Relaxed structures: Fm-3m YSe(100) on P63/mmc Al5C3N(0001)

3 cells of YSe(100) on 5 of Al5C3N(0001), with [001] along [1-100]; the film is strained by +0.2% and −3.6% in the plane and +0.5% along its normal. The learned potential PET-MAD placed the film on the substrate, for up to three pairs of terminations. DFT then relaxed up to 6 Å on each side of the interface, with the rest of the substrate held and the rest of the film rigid, and the same atoms of each slab alone.

The interface (50 Al, 30 C, 10 N, 15 Se and 15 Y atoms), relaxed in r2SCAN+rVV10:
120
Lattice="0 5.7543 0 -8.3056 -2.8772 0 0 0 48" pbc="T T F"
N -6.642 -0.003 7.352
N -3.32 -0.003 7.352
N -8.303 2.874 7.352
N -4.981 2.874 7.352
N -1.659 2.874 7.352
Al -6.643 -1.921 7.491
Al -8.304 0.956 7.491
Al -4.982 0.956 7.491
Al -1.66 0.956 7.491
Al -3.321 3.833 7.491
Al -6.643 -0.004 9.382
Al -3.321 -0.004 9.382
Al -8.304 2.873 9.382
Al -4.982 2.873 9.382
Al -1.66 2.873 9.382
C -6.642 -1.922 9.702
C -8.303 0.955 9.702
C -4.981 0.955 9.702
C -1.659 0.955 9.702
C -3.32 3.833 9.702
Al -6.644 -1.918 11.614
Al -4.983 0.959 11.614
Al -1.661 0.959 11.614
Al -3.322 3.836 11.614
Al 0 3.836 11.614
C -6.644 0 12.604
C -3.322 0 12.604
C 0 0 12.604
C -4.983 2.877 12.604
C -1.661 2.877 12.604
Al -4.983 -0.959 13.595
Al -6.644 1.918 13.595
Al -3.322 1.918 13.595
Al 0 1.918 13.595
Al -1.661 4.795 13.595
C -4.983 -0.959 15.511
C -6.644 1.918 15.511
C -3.322 1.918 15.511
C 0 1.918 15.511
C -1.661 4.795 15.511
Al -6.644 0 15.803
Al -3.322 0 15.803
Al 0 0 15.803
Al -4.983 2.877 15.803
Al -1.661 2.877 15.803
Al -4.983 -0.959 17.793
N -6.644 0 17.793
N -3.322 0 17.793
N 0 0 17.793
Al -6.644 1.918 17.793
Al -3.322 1.918 17.793
Al 0 1.918 17.793
N -4.983 2.877 17.793
N -1.661 2.877 17.793
Al -1.661 4.795 17.793
Al -6.644 0 19.783
Al -3.322 0 19.783
Al 0 0 19.783
Al -4.983 2.877 19.783
Al -1.661 2.877 19.783
C -4.983 -0.959 20.075
C -6.644 1.918 20.075
C -3.322 1.918 20.075
C 0 1.918 20.075
C -1.661 4.795 20.075
Al -4.968 -0.931 22.004
Al -6.62 1.911 21.994
Al -3.338 1.946 22.004
Al -0.001 1.856 21.969
Al -1.686 4.788 21.994
C -6.614 -0.011 22.956
C -3.338 0.003 23.042
C -4.968 2.88 23.042
C -1.693 2.867 22.955
C 0 5.748 22.965
Al -0.001 3.741 23.85
Al -6.617 -1.907 23.961
Al -1.69 0.972 23.961
Al -4.984 0.984 24.083
Al -3.324 3.861 24.084
C -0.001 3.733 25.722
Al -0.002 5.601 25.834
C -6.707 -1.952 25.894
C -1.602 0.925 25.893
C -4.998 0.981 26.084
C -3.312 3.858 26.085
Al -6.68 -0.029 26.172
Al -1.628 2.848 26.177
Al -3.281 0.059 26.325
Al -5.028 2.936 26.324
Y -0.007 1.342 28.322
Y -5.537 0.973 28.866
Y -2.771 3.847 28.862
Se -5.574 -1.892 29.017
Se -2.74 0.983 29.014
Se -0.001 4.146 29.019
Se -5.534 1.011 31.84
Se 0 1.061 31.772
Se -2.773 3.887 31.836
Y -0.002 3.944 31.831
Y -5.536 -1.871 31.859
Y -2.77 1.007 31.858
Se -5.539 -1.83 34.751
Y -5.539 1.047 34.751
Se -2.77 1.047 34.751
Y -0.001 1.047 34.751
Y -2.77 3.924 34.751
Se -0.001 3.924 34.751
Se -5.541 1.046 37.543
Se -0.004 1.046 37.543
Se -2.772 3.923 37.543
Y -5.54 -1.832 37.72
Y -2.771 1.045 37.72
Y -0.003 3.922 37.72
Y -5.542 1.05 40.273
Y -0.005 1.05 40.273
Y -2.773 3.927 40.273
Se -5.542 -1.827 40.715
Se -2.774 1.05 40.715
Se -0.005 3.927 40.715

The strained slab of Fm-3m YSe(100) alone (15 Se and 15 Y atoms), relaxed in r2SCAN+rVV10:
30
Lattice="0 5.7543 0 -8.3056 -2.8772 0 0 0 25.6" pbc="T T F"
Se -8.301 0.956 6.692
Se -2.764 0.956 6.692
Se -5.532 3.833 6.692
Y -8.301 -1.921 7.25
Y -5.532 0.956 7.25
Y -2.764 3.833 7.25
Y -8.3 0.955 9.682
Y -2.763 0.955 9.682
Y -5.532 3.832 9.682
Se -8.3 -1.923 10.018
Se -5.532 0.955 10.018
Se -2.763 3.832 10.018
Y -8.299 -1.923 12.806
Se -8.299 0.955 12.806
Y -5.531 0.955 12.806
Se -2.762 0.955 12.806
Se -5.531 3.832 12.806
Y -2.762 3.832 12.806
Se -8.301 -1.923 15.598
Se -5.533 0.954 15.598
Se -2.764 3.831 15.598
Y -8.3 0.953 15.776
Y -2.763 0.953 15.776
Y -5.532 3.83 15.776
Y -8.303 -1.92 18.329
Y -5.534 0.957 18.329
Y -2.765 3.835 18.329
Se -8.303 0.957 18.771
Se -2.766 0.957 18.771
Se -5.534 3.835 18.771

The interface (50 Al, 30 C, 10 N, 15 Se and 15 Y atoms), relaxed in r2SCAN+rVV10:
120
Lattice="0 5.7543 0 -8.3056 -2.8772 0 0 0 48" pbc="T T F"
Al -6.645 -0.001 7.256
Al -3.323 -0.001 7.256
Al -4.984 2.876 7.256
Al -1.662 2.876 7.256
Al -0.001 5.753 7.256
C -4.984 -0.96 7.499
C -6.645 1.917 7.499
C -3.323 1.917 7.499
C -0.001 1.917 7.499
C -1.662 4.794 7.499
Al -8.302 -0.961 9.441
Al -4.98 -0.961 9.441
Al -6.641 1.916 9.441
Al -3.319 1.916 9.441
Al -1.658 4.793 9.441
C -6.644 -0.002 10.447
C -3.321 -0.002 10.447
C -4.983 2.875 10.447
C -1.66 2.875 10.447
C 0.001 5.753 10.447
Al -6.644 -1.919 11.432
Al -4.983 0.958 11.432
Al -1.661 0.958 11.432
Al -3.322 3.835 11.432
Al 0 3.835 11.432
C -6.644 -1.918 13.346
C -4.983 0.959 13.346
C -1.661 0.959 13.346
C -3.322 3.836 13.346
C 0 3.836 13.346
Al -6.644 0 13.638
Al -3.322 0 13.638
Al 0 0 13.638
Al -4.983 2.877 13.638
Al -1.661 2.877 13.638
Al -6.644 -1.918 15.628
N -6.644 0 15.628
N -3.322 0 15.628
N 0 0 15.628
Al -4.983 0.959 15.628
Al -1.661 0.959 15.628
N -4.983 2.877 15.628
N -1.661 2.877 15.628
Al -3.322 3.836 15.628
Al 0 3.836 15.628
Al -6.644 0 17.619
Al -3.322 0 17.619
Al 0 0 17.619
Al -4.983 2.877 17.619
Al -1.661 2.877 17.619
C -6.644 -1.918 17.91
C -4.983 0.959 17.91
C -1.661 0.959 17.91
C -3.322 3.836 17.91
C 0 3.836 17.91
Al -6.644 -1.918 19.826
Al -4.983 0.959 19.826
Al -1.661 0.959 19.826
Al -3.322 3.836 19.826
Al 0 3.836 19.826
C -6.644 0 20.818
C -3.322 0 20.818
C 0 0 20.818
C -4.983 2.877 20.818
C -1.661 2.877 20.818
Al -8.303 -0.958 21.777
Al -4.987 -0.964 21.819
Al -6.635 1.913 21.802
Al -3.341 1.911 21.805
Al -1.674 4.795 21.779
C -8.303 -0.963 23.681
C -6.631 1.912 23.73
C -3.349 1.911 23.735
C -1.679 4.79 23.685
C -4.989 -0.965 23.764
Al -6.649 -0.004 24.026
Al -3.331 -0.004 24.033
Al -1.672 2.865 23.97
Al -0.004 5.742 23.965
Al -4.989 2.881 24.051
Al -0.028 1.887 25.817
Al -1.641 4.765 25.826
N -0.025 -0.008 25.942
Al -6.688 1.92 25.925
Al -3.294 1.923 25.944
Al -4.993 -0.931 26.023
N -1.644 2.869 25.951
N -6.702 -0.002 26.075
N -3.278 -0.005 26.094
N -4.994 2.873 26.205
Se -5.046 -0.042 28.976
Se -7.815 2.893 29.013
Se -2.276 2.887 29.01
Y -5.042 2.836 29.086
Y -7.795 0.024 29.221
Y -2.301 0.016 29.208
Y -5.047 -0.032 31.887
Y -7.816 2.856 31.901
Y -2.275 2.856 31.897
Se -7.813 -0.022 32.015
Se -2.28 -0.022 32.009
Se -5.045 2.847 31.968
Y -7.815 -0.02 34.854
Se -5.046 -0.02 34.854
Y -2.278 -0.02 34.854
Se -7.815 2.857 34.854
Y -5.046 2.857 34.854
Se -2.278 2.857 34.854
Se -7.817 -0.021 37.646
Se -2.28 -0.021 37.646
Se -5.048 2.856 37.646
Y -5.048 -0.022 37.823
Y -7.816 2.855 37.823
Y -2.279 2.855 37.823
Y -7.818 -0.017 40.377
Y -2.281 -0.017 40.377
Y -5.05 2.86 40.377
Se -5.05 -0.017 40.819
Se -7.819 2.86 40.819
Se -2.281 2.86 40.819
